Relaxed structures from a DFT study of Y on W's site at the 1/2⟨111⟩ edge dislocation in W (Im-3m)

They can include metastable forms and reference structures, such as a clean host or a free molecule. Learned potentials proposed many of the starting structures, and made any amorphous part.

The defect in the dipole's cell (W608Y), relaxed in PBEsol with the first 430 atoms held:
609
Lattice="39.8148 0 0 0.4843 31.2347 -2.5757 0 0 7.7272" pbc="T T T"
W 0.711 15.689 -1.291
W 3.355 15.82 -1.294
W 16.659 15.759 -1.286
W 6.01 15.929 -1.294
W 14.012 15.882 -1.284
W 8.679 15.984 -1.291
W 11.351 15.967 -1.287
W 27.293 19.743 -1.307
W 29.903 19.706 -1.28
W 32.508 19.807 -1.268
W 24.691 19.888 -1.308
W 22.074 20.048 -1.298
W 35.114 19.969 -1.275
W 37.748 20.111 -1.284
W 0.592 20.234 -1.29
W 19.429 20.182 -1.291
W 3.272 20.339 -1.292
W 16.762 20.297 -1.286
W 5.967 20.417 -1.292
W 11.377 20.444 -1.288
W 14.076 20.389 -1.286
W 8.672 20.455 -1.29
W 28.317 24.322 -1.302
W 25.301 24.433 -1.316
W 34.634 24.493 -1.264
W 22.467 24.559 -1.307
W 37.432 24.606 -1.277
W 0.388 24.712 -1.285
W 19.688 24.675 -1.297
W 3.152 24.807 -1.289
W 16.925 24.777 -1.291
W 5.909 24.88 -1.291
W 8.663 24.918 -1.29
W 11.415 24.911 -1.289
W 14.168 24.861 -1.289
W 28.538 28.661 -1.29
W 31.413 28.692 -1.287
W 25.661 28.755 -1.287
W 34.294 28.822 -1.287
W 22.781 28.905 -1.29
W 19.92 29.047 -1.291
W 37.164 28.962 -1.287
W 40.011 29.091 -1.287
W 3.028 29.21 -1.289
W 17.08 29.177 -1.29
W 5.849 29.31 -1.29
W 14.257 29.289 -1.29
W 8.653 29.368 -1.291
W 11.45 29.361 -1.29
W 31.744 24.36 -1.244
W 5.374 9.097 -0.057
W 7.901 9.272 -0.063
W 26.541 22.045 -0.076
W 0.574 0.068 -0.001
W 17.627 0.074 -0.002
W 3.426 0.197 -0.001
W 14.772 0.211 -0.003
W 6.273 0.311 -0.003
W 11.928 0.324 0
W 9.102 0.365 -0.002
W 37.372 4.295 -0.003
W 0.37 4.408 -0.006
W 3.21 4.536 -0.01
W 14.991 4.553 0.006
W 6.105 4.687 -0.01
W 12.079 4.715 -0.001
W 9.093 4.819 0
W 37.193 8.722 -0.002
W 39.901 8.827 -0.008
W 2.76 8.949 -0.023
W 10.375 9.293 0.041
W 37.052 13.234 0.002
W 39.701 13.363 0
W 2.523 13.502 -0.004
W 5.157 13.643 -0.005
W 7.801 13.742 -0.004
W 13.098 13.666 0.002
W 10.452 13.753 0
W 31.679 17.526 0.002
W 34.318 17.644 0.003
W 36.952 17.787 0.001
W 18.472 17.949 0.001
W 39.592 17.923 -0.003
W 2.43 18.047 -0.005
W 5.097 18.148 -0.005
W 15.82 18.071 0.002
W 7.779 18.21 -0.003
W 10.468 18.217 0
W 13.151 18.166 0.002
W 29.042 21.943 -0.008
W 23.981 22.227 -0.038
W 34.084 22.199 0.041
W 36.724 22.337 0.015
W 21.334 22.366 -0.014
W 18.644 22.481 -0.005
W 39.41 22.452 0.003
W 2.308 22.552 -0.002
W 5.031 22.632 -0.004
W 15.933 22.578 -0.001
W 7.758 22.681 -0.003
W 10.486 22.687 -0.001
W 13.212 22.651 0
W 27.516 26.477 0.012
W 30.499 26.459 -0.01
W 24.566 26.638 -0.007
W 33.462 26.607 0.008
W 21.699 26.785 -0.009
W 36.336 26.751 0.008
W 18.875 26.91 -0.005
W 39.164 26.873 0.003
W 2.158 26.983 0
W 16.072 27.02 -0.002
W 4.952 27.076 -0.002
W 7.733 27.134 -0.003
W 10.508 27.145 -0.002
W 13.285 27.104 -0.001
W 33.269 30.965 0
W 36.119 31.087 -0.002
W 38.972 31.217 -0.001
W 12.895 9.13 0.063
W 31.534 22.019 0.076
W 7.845 6.914 1.249
W 36.509 2.071 1.286
W 39.346 2.193 1.285
W 2.385 2.325 1.284
W 13.895 2.44 1.286
W 5.261 2.468 1.286
W 8.141 2.579 1.282
W 11.014 2.568 1.288
W 36.365 6.465 1.286
W 39.13 6.564 1.281
W 2.091 6.674 1.271
W 4.908 6.789 1.259
W 14.248 6.765 1.31
W 11.331 6.902 1.325
W 36.219 10.936 1.29
W 38.894 11.047 1.287
W 1.731 11.175 1.279
W 4.355 11.326 1.27
W 14.775 11.3 1.302
W 6.958 11.479 1.267
W 9.565 11.543 1.288
W 12.173 11.461 1.306
W 36.124 15.464 1.291
W 38.766 15.598 1.287
W 1.592 15.734 1.284
W 14.896 15.844 1.292
W 4.239 15.86 1.281
W 12.24 15.945 1.29
W 6.899 15.955 1.283
W 9.57 15.986 1.287
W 28.16 19.714 1.275
W 30.771 19.728 1.302
W 25.556 19.831 1.266
W 33.374 19.86 1.307
W 22.949 19.998 1.275
W 35.988 20.02 1.298
W 20.313 20.139 1.283
W 38.631 20.154 1.289
W 1.483 20.271 1.284
W 17.653 20.261 1.288
W 4.169 20.369 1.283
W 6.868 20.435 1.285
W 12.278 20.431 1.289
W 14.973 20.361 1.29
W 9.574 20.457 1.287
W 29.625 24.324 1.299
W 26.275 24.381 1.25
W 32.724 24.407 1.321
W 23.402 24.52 1.266
W 35.573 24.531 1.308
W 20.612 24.637 1.277
W 38.357 24.643 1.295
W 1.309 24.746 1.289
W 17.845 24.745 1.283
W 4.072 24.835 1.286
W 15.086 24.836 1.286
W 6.828 24.898 1.285
W 9.58 24.921 1.286
W 12.332 24.899 1.287
W 26.622 28.713 1.289
W 29.496 28.659 1.29
W 32.372 28.73 1.287
W 23.739 28.855 1.287
W 35.253 28.87 1.289
W 20.871 29.001 1.285
W 38.115 29.006 1.289
W 1.141 29.131 1.288
W 18.025 29.135 1.285
W 3.97 29.246 1.286
W 6.786 29.336 1.285
W 12.383 29.343 1.285
W 15.196 29.255 1.286
W 9.586 29.374 1.285
W 3.644 8.994 2.544
W 6.228 9.16 2.504
W 8.746 9.3 2.54
W 27.375 21.99 2.507
W 24.843 22.174 2.525
W 18.579 0.028 2.575
W 1.525 0.112 2.575
W 4.377 0.238 2.574
W 15.724 0.166 2.573
W 7.218 0.338 2.571
W 12.874 0.291 2.574
W 10.042 0.362 2.574
W 35.505 4.226 2.575
W 38.308 4.331 2.572
W 1.313 4.449 2.568
W 4.167 4.583 2.566
W 7.089 4.737 2.574
W 13.058 4.661 2.581
W 10.076 4.81 2.566
W 38.098 8.755 2.572
W 0.982 8.865 2.564
W 13.754 9.07 2.625
W 11.222 9.255 2.642
W 37.936 13.276 2.577
W 0.766 13.408 2.574
W 3.401 13.55 2.571
W 13.976 13.623 2.578
W 6.037 13.683 2.571
W 11.336 13.732 2.577
W 8.685 13.758 2.573
W 32.56 17.559 2.578
W 35.196 17.692 2.578
W 37.831 17.834 2.575
W 19.353 17.905 2.576
W 0.66 17.966 2.572
W 16.705 18.033 2.577
W 3.317 18.084 2.57
W 14.043 18.138 2.578
W 5.99 18.174 2.571
W 8.675 18.219 2.573
W 11.364 18.205 2.576
W 29.852 21.943 2.608
W 32.369 22.081 2.645
W 34.953 22.248 2.605
W 22.222 22.323 2.556
W 19.544 22.444 2.569
W 37.614 22.377 2.585
W 0.498 22.487 2.577
W 16.838 22.548 2.574
W 3.215 22.581 2.572
W 14.12 22.63 2.576
W 5.939 22.653 2.572
W 8.667 22.688 2.573
W 11.395 22.68 2.575
W 28.518 26.434 2.583
W 31.505 26.505 2.575
W 25.536 26.583 2.568
W 22.649 26.739 2.566
W 34.427 26.659 2.583
W 37.282 26.793 2.581
W 19.814 26.871 2.57
W 40.102 26.911 2.577
W 3.09 27.016 2.574
W 17.005 26.986 2.572
W 5.88 27.1 2.573
W 8.658 27.144 2.573
W 11.433 27.137 2.574
W 14.212 27.08 2.574
W 34.218 31.004 2.575
W 37.07 31.13 2.574
W 3.022 6.712 3.841
W 5.87 6.835 3.829
W 5.223 11.382 3.842
W 7.826 11.514 3.846
W 26.424 19.783 3.842
W 23.821 19.945 3.847
W 27.263 24.342 3.824
W 24.346 24.479 3.839
W 21.538 24.598 3.849
W 34.625 1.996 3.863
W 37.454 2.111 3.861
W 0.48 2.236 3.86
W 3.342 2.372 3.86
W 14.856 2.39 3.862
W 6.223 2.512 3.862
W 11.973 2.532 3.86
W 9.099 2.584 3.859
W 37.286 6.497 3.86
W 0.238 6.599 3.854
W 8.96 6.919 3.85
W 12.319 6.864 3.899
W 37.113 10.971 3.865
W 39.78 11.088 3.86
W 2.609 11.222 3.852
W 13.041 11.413 3.883
W 10.437 11.53 3.874
W 34.358 15.382 3.868
W 37.005 15.508 3.865
W 39.646 15.643 3.862
W 2.473 15.778 3.858
W 15.778 15.802 3.867
W 5.124 15.897 3.857
W 13.127 15.916 3.867
W 7.788 15.974 3.86
W 10.46 15.981 3.864
W 29.031 19.7 3.86
W 31.639 19.763 3.882
W 34.242 19.916 3.879
W 21.195 20.095 3.856
W 36.866 20.067 3.87
W 18.542 20.222 3.863
W 39.518 20.195 3.863
W 2.377 20.306 3.859
W 15.868 20.331 3.865
W 5.068 20.395 3.859
W 7.77 20.447 3.861
W 13.178 20.412 3.865
W 10.476 20.453 3.863
W 30.748 24.329 3.899
W 33.686 24.453 3.89
W 36.505 24.568 3.879
W 18.767 24.71 3.857
W 39.28 24.678 3.868
W 2.231 24.778 3.863
W 16.005 24.808 3.861
W 4.99 24.859 3.861
W 7.746 24.911 3.861
W 10.498 24.919 3.862
W 13.25 24.882 3.862
W 27.58 28.676 3.862
W 30.454 28.664 3.868
W 24.7 28.804 3.863
W 33.333 28.774 3.864
W 36.209 28.917 3.865
W 21.824 28.954 3.861
W 39.063 29.049 3.864
W 18.971 29.092 3.86
W 2.086 29.171 3.863
W 16.137 29.217 3.861
W 4.91 29.28 3.861
W 13.319 29.319 3.861
W 7.72 29.356 3.861
W 10.518 29.371 3.861
W 16.676 0.12 5.149
W 5.325 0.277 5.149
W 13.822 0.253 5.149
W 8.161 0.356 5.148
W 36.438 4.259 5.149
W 39.246 4.369 5.146
W 2.259 4.491 5.142
W 5.133 4.634 5.141
W 11.078 4.768 5.137
W 39.001 8.79 5.146
W 1.873 8.905 5.135
W 4.513 9.043 5.108
W 7.064 9.223 5.073
W 1.645 13.455 5.149
W 4.278 13.598 5.146
W 6.918 13.717 5.147
W 38.711 17.879 5.149
W 1.544 18.008 5.147
W 4.206 18.118 5.146
W 6.884 18.195 5.147
W 28.222 21.951 5.107
W 25.703 22.115 5.086
W 23.107 22.277 5.124
W 20.442 22.406 5.141
W 17.742 22.515 5.148
W 4.122 22.608 5.147
W 6.848 22.669 5.148
W 29.501 26.424 5.149
W 23.604 26.691 5.143
W 20.755 26.829 5.144
W 17.939 26.949 5.147
W 6.806 27.119 5.148
W 9.583 27.148 5.149
W 15.141 27.052 5.149
W 39.438 0.025 5.15
W 2.475 0.155 5.151
W 10.984 0.347 5.151
W 14.028 4.606 5.156
W 8.095 4.783 5.159
W 12.057 9.2 5.225
W 9.556 9.3 5.156
W 36.167 13.195 5.154
W 38.819 13.319 5.152
W 14.854 13.577 5.154
W 12.218 13.703 5.154
W 9.568 13.762 5.15
W 33.439 17.599 5.154
W 36.074 17.739 5.153
W 17.589 17.992 5.153
W 14.932 18.106 5.154
W 9.572 18.221 5.15
W 12.259 18.189 5.153
W 30.696 21.97 5.212
W 33.223 22.145 5.207
W 35.836 22.293 5.172
W 38.511 22.415 5.157
W 1.403 22.52 5.151
W 15.027 22.606 5.151
W 9.577 22.69 5.15
W 12.304 22.668 5.151
W 26.515 26.529 5.15
W 32.489 26.555 5.159
W 35.384 26.706 5.16
W 38.225 26.834 5.155
W 1.223 26.947 5.152
W 4.022 27.047 5.15
W 12.358 27.123 5.15
W 32.322 30.931 5.152
W 35.168 31.045 5.15
W 38.021 31.173 5.15
W 35.567 2.032 6.438
W 38.399 2.151 6.436
W 1.431 2.28 6.436
W 15.814 2.339 6.439
W 4.301 2.42 6.437
W 12.933 2.49 6.436
W 7.182 2.55 6.436
W 10.057 2.582 6.439
W 38.208 6.53 6.435
W 1.163 6.636 6.426
W 3.961 6.749 6.413
W 6.849 6.882 6.393
W 38.005 11.008 6.439
W 0.849 11.131 6.433
W 3.483 11.273 6.424
W 6.089 11.435 6.417
W 8.694 11.537 6.429
W 35.241 15.422 6.443
W 37.886 15.553 6.44
W 13.293 6.811 6.466
W 10.273 6.922 6.451
W 13.906 11.357 6.457
W 11.304 11.501 6.455
W 19.296 15.624 -1.289
W 26.246 4.106 0.004
W 29.021 4.084 0.004
W 31.796 4.119 0.002
W 23.452 4.187 -0.003
W 34.575 4.195 -0.001
W 20.649 4.29 0
W 17.836 4.413 0.005
W 23.553 8.639 0.021
W 26.322 8.573 0.046
W 29.037 8.553 -0.001
W 31.755 8.574 -0.001
W 34.476 8.634 0.002
W 20.841 8.729 0.012
W 18.15 8.838 0.006
W 15.486 8.968 0.027
W 29.03 13.033 0.005
W 23.663 13.142 -0.008
W 26.345 13.07 0.002
W 31.717 13.052 0.003
W 34.392 13.125 0.003
W 21.003 13.257 -0.005
W 18.361 13.386 -0.002
W 15.73 13.529 0.002
W 26.379 17.544 -0.005
W 29.029 17.484 -0.001
W 23.742 17.67 -0.005
W 21.11 17.816 -0.002
W 27.611 30.894 -0.001
W 30.437 30.883 0.002
W 24.773 30.988 0.001
W 21.918 31.121 0
W 25.276 1.922 1.288
W 28.082 1.863 1.287
W 30.879 1.883 1.289
W 22.453 2.018 1.289
W 33.687 1.961 1.288
W 19.619 2.149 1.288
W 16.768 2.289 1.288
W 25.346 6.347 1.287
W 28.119 6.312 1.283
W 30.86 6.329 1.287
W 22.571 6.424 1.293
W 33.61 6.383 1.288
W 19.82 6.531 1.293
W 17.054 6.646 1.301
W 25.418 10.845 1.284
W 28.137 10.802 1.282
W 30.834 10.8 1.287
W 33.532 10.849 1.29
W 22.712 10.926 1.289
W 20.046 11.026 1.288
W 17.398 11.151 1.294
W 25.47 15.331 1.282
W 28.139 15.271 1.286
W 30.811 15.273 1.29
W 33.475 15.347 1.292
W 22.815 15.451 1.282
W 20.175 15.58 1.285
W 17.537 15.715 1.289
W 24.447 8.614 2.525
W 24.376 4.15 2.57
W 27.166 4.101 2.578
W 29.944 4.094 2.578
W 32.72 4.141 2.576
W 21.582 4.248 2.572
W 18.774 4.369 2.578
W 15.944 4.505 2.583
W 27.217 8.562 2.55
W 29.943 8.556 2.565
W 32.661 8.591 2.579
W 21.742 8.697 2.577
W 35.384 8.662 2.576
W 19.045 8.8 2.583
W 16.372 8.922 2.593
W 27.233 13.042 2.577
W 29.925 13.029 2.579
W 24.546 13.121 2.566
W 32.61 13.071 2.578
W 21.885 13.223 2.567
W 35.281 13.159 2.579
W 19.239 13.344 2.573
W 16.606 13.48 2.577
W 27.261 17.514 2.572
W 29.914 17.488 2.577
W 24.621 17.624 2.571
W 21.988 17.768 2.572
W 25.721 30.95 2.575
W 28.554 30.878 2.576
W 31.378 30.902 2.578
W 22.87 31.075 2.577
W 20.015 31.215 2.575
W 26.289 6.287 3.832
W 26.335 10.867 3.832
W 26.212 1.896 3.865
W 29.012 1.865 3.863
W 31.813 1.904 3.863
W 23.396 1.983 3.864
W 20.564 2.104 3.865
W 17.721 2.241 3.864
W 29.03 6.316 3.86
W 31.774 6.343 3.864
W 23.49 6.387 3.855
W 34.527 6.407 3.863
W 20.733 6.488 3.863
W 17.979 6.607 3.874
W 15.189 6.723 3.884
W 29.032 10.793 3.859
W 31.732 10.81 3.864
W 23.608 10.904 3.852
W 34.429 10.875 3.866
W 20.931 10.996 3.859
W 18.279 11.105 3.868
W 15.645 11.248 3.875
W 26.357 15.305 3.859
W 29.028 15.26 3.862
W 31.7 15.291 3.866
W 23.698 15.408 3.857
W 21.054 15.537 3.861
W 18.417 15.67 3.864
W 22.511 4.211 5.146
Y 25.385 8.587 5.149
W 22.596 8.669 5.15
W 25.444 13.095 5.147
W 22.768 13.189 5.142
W 20.12 13.3 5.148
W 28.145 17.493 5.149
W 25.499 17.581 5.147
W 22.865 17.719 5.147
W 26.667 30.916 5.15
W 25.312 4.124 5.151
W 28.1 4.083 5.156
W 30.868 4.104 5.153
W 33.647 4.166 5.151
W 19.714 4.329 5.153
W 16.892 4.458 5.158
W 28.178 8.556 5.151
W 30.841 8.562 5.15
W 33.573 8.611 5.152
W 36.288 8.691 5.151
W 19.948 8.763 5.156
W 17.255 8.878 5.165
W 14.615 9.018 5.188
W 28.136 13.041 5.155
W 30.821 13.037 5.154
W 33.502 13.095 5.154
W 17.483 13.432 5.151
W 30.796 17.501 5.153
W 20.232 17.861 5.151
W 29.495 30.875 5.152
W 23.822 31.031 5.152
W 20.965 31.166 5.151
W 27.148 1.876 6.44
W 29.948 1.869 6.439
W 32.749 1.93 6.439
W 24.338 1.951 6.439
W 21.513 2.064 6.441
W 18.672 2.195 6.441
W 27.201 6.31 6.447
W 29.95 6.313 6.443
W 32.692 6.363 6.438
W 35.447 6.434 6.438
W 21.658 6.461 6.444
W 18.901 6.568 6.447
W 27.234 10.819 6.445
W 29.937 10.801 6.442
W 32.633 10.825 6.44
W 35.326 10.905 6.442
W 21.824 10.954 6.439
W 19.163 11.065 6.441
W 16.52 11.197 6.448
W 27.248 15.284 6.436
W 29.921 15.264 6.44
W 32.588 15.315 6.443
W 24.584 15.368 6.433
W 21.936 15.489 6.436
W 24.404 6.327 6.469
W 16.125 6.685 6.456
W 24.502 10.911 6.463

The defect in the perfect supercell (W215Y), relaxed in PBEsol with the first 40 atoms held:
216
Lattice="21.8559 0 0 10.9279 20.0759 3.8636 0 0 7.7272" pbc="T T T"
W 13.66 0 0
W 14.571 0 2.576
W 14.571 8.923 2.576
W 9.107 13.384 2.576
W 11.839 13.384 2.576
W 14.571 13.384 2.576
W 17.303 13.384 2.576
W 13.66 2.231 3.864
W 13.66 6.692 3.864
W 13.66 11.153 3.864
W 21.856 15.615 3.864
W 24.588 15.615 3.864
W 27.32 15.615 3.864
W 12.749 0 5.152
W 12.749 8.923 5.152
W 10.017 13.384 5.152
W 12.749 13.384 5.152
W 15.481 13.384 5.152
W 18.213 13.384 5.152
W 23.677 17.845 5.152
W 26.409 17.845 5.152
W 11.839 11.153 6.439
W 14.571 11.153 6.439
W 20.035 15.615 6.439
W 22.767 15.615 6.439
W 25.499 15.615 6.439
W 28.231 15.615 6.439
W 13.66 8.923 7.727
W 10.928 13.384 7.727
W 13.66 13.384 7.727
W 16.392 13.384 7.727
W 24.588 17.845 7.727
W 12.749 11.153 9.015
W 15.481 11.153 9.015
W 20.945 15.615 9.015
W 23.677 15.615 9.015
W 26.409 15.615 9.015
W 29.141 15.615 9.015
W 22.767 17.845 10.303
W 25.499 17.845 10.303
W 10.931 -0.001 0
W 16.389 -0.001 0.001
W 1.801 2.175 1.318
W 4.572 2.209 1.296
W 7.301 2.218 1.291
W 10.022 2.231 1.286
W 12.751 2.23 1.288
W 15.479 2.23 1.289
W 18.209 2.229 1.29
W 20.934 2.225 1.292
W 4.571 6.714 1.298
W 7.301 6.704 1.292
W 12.752 6.693 1.289
W 15.479 6.693 1.289
W 18.209 6.695 1.29
W 20.933 6.699 1.292
W 23.655 6.749 1.319
W 11.841 -0.001 2.575
W 17.3 -0.002 2.576
W 3.674 4.463 2.627
W 6.392 4.461 2.575
W 9.114 4.461 2.574
W 11.841 4.461 2.577
W 14.569 4.461 2.577
W 17.299 4.461 2.575
W 20.02 4.462 2.588
W 22.751 4.463 2.6
W 6.382 8.934 2.581
W 9.112 8.927 2.577
W 11.841 8.923 2.576
W 17.299 8.925 2.577
W 20.03 8.929 2.575
W 22.764 8.928 2.573
W 25.506 8.937 2.581
W 22.767 13.387 2.576
W 28.232 13.386 2.576
W 2.732 2.217 3.864
W 5.483 2.218 3.86
W 8.205 2.227 3.863
W 10.932 2.23 3.864
W 16.389 2.23 3.865
W 19.116 2.228 3.866
W 21.837 2.218 3.869
W 5.483 6.705 3.86
W 8.205 6.696 3.862
W 10.932 6.693 3.863
W 16.388 6.693 3.865
W 19.116 6.696 3.866
W 21.837 6.705 3.869
W 24.589 6.707 3.866
W 8.199 11.157 3.865
W 10.93 11.155 3.864
W 16.39 11.155 3.864
W 19.121 11.158 3.863
W 21.852 11.163 3.864
W 24.588 11.156 3.864
W 27.323 11.162 3.864
W 10.928 15.612 3.864
W 13.66 15.612 3.864
W 16.392 15.612 3.864
W 19.124 15.613 3.864
W 30.052 15.614 3.863
W 13.66 20.06 3.865
W 16.402 20.062 3.869
W 19.129 20.071 3.864
W 30.047 20.072 3.863
W 4.57 4.46 5.129
W 7.301 4.461 5.141
W 23.647 4.461 5.103
W 20.939 8.934 5.147
W 23.67 8.938 5.146
W 15.48 -0.001 5.152
W 10.022 4.462 5.153
W 12.752 4.462 5.151
W 15.48 4.462 5.151
W 18.207 4.462 5.154
W 20.929 4.462 5.154
W 7.291 8.928 5.154
W 10.021 8.925 5.152
W 15.48 8.923 5.152
W 18.208 8.928 5.151
W 26.412 8.927 5.156
W 7.287 13.386 5.152
W 20.944 13.387 5.151
W 23.678 13.388 5.152
W 26.41 13.387 5.151
W 10.016 17.842 5.153
W 12.75 17.84 5.152
W 15.485 17.838 5.152
W 18.218 17.84 5.151
W 20.948 17.843 5.152
W 29.139 17.843 5.152
W 3.665 2.175 6.41
W 6.388 2.224 6.436
W 9.112 2.228 6.438
W 11.841 2.23 6.439
W 14.569 2.23 6.439
W 17.298 2.231 6.442
W 20.02 2.22 6.437
W 22.75 2.21 6.432
W 6.386 6.698 6.437
W 9.112 6.694 6.439
W 11.841 6.693 6.439
W 14.569 6.693 6.439
W 17.299 6.692 6.442
W 20.019 6.705 6.437
W 22.748 6.714 6.433
W 25.52 6.748 6.411
W 6.376 11.157 6.438
W 9.109 11.156 6.439
W 17.3 11.156 6.44
W 20.03 11.159 6.44
W 22.764 11.161 6.439
W 25.498 11.159 6.44
W 9.105 15.613 6.439
W 11.838 15.612 6.44
W 14.57 15.611 6.439
W 17.304 15.613 6.44
W 11.837 20.073 6.436
W 14.579 20.061 6.446
W 17.31 20.066 6.445
W 20.041 20.071 6.441
W 30.957 20.072 6.438
Y 2.733 4.462 7.729
W 5.535 4.46 7.729
W 8.2 4.461 7.725
W 10.935 4.461 7.727
W 13.66 4.461 7.728
W 16.385 4.462 7.728
W 19.122 4.462 7.73
W 21.786 4.464 7.727
W 5.475 8.937 7.732
W 8.201 8.927 7.728
W 10.931 8.924 7.727
W 16.39 8.924 7.728
W 19.119 8.928 7.728
W 21.846 8.937 7.722
W 24.588 8.939 7.728
W 8.196 13.385 7.728
W 19.124 13.386 7.727
W 21.855 13.387 7.727
W 24.588 13.388 7.727
W 27.32 13.387 7.727
W 10.925 17.837 7.728
W 13.661 17.843 7.728
W 16.396 17.836 7.727
W 19.127 17.841 7.728
W 21.858 17.844 7.728
W 27.318 17.844 7.727
W 30.049 17.842 7.727
W 10.022 6.692 9.013
W 7.29 11.159 9.015
W 10.02 11.155 9.015
W 18.21 11.156 9.016
W 20.944 11.157 9.017
W 23.677 11.159 9.015
W 26.411 11.16 9.015
W 10.017 15.613 9.015
W 12.75 15.611 9.016
W 15.481 15.612 9.015
W 18.214 15.612 9.016
W 12.742 20.062 9.011
W 15.484 20.072 9.019
W 18.219 20.07 9.017
W 20.949 20.074 9.015
W 29.136 20.072 9.014
W 31.867 20.066 9.011
W 20.034 13.387 10.302
W 25.498 13.388 10.303
W 11.837 17.839 10.303
W 14.571 17.84 10.303
W 17.304 17.842 10.302
W 20.038 17.843 10.303
W 28.228 17.844 10.303
W 30.959 17.84 10.303
W 32.774 20.062 11.587
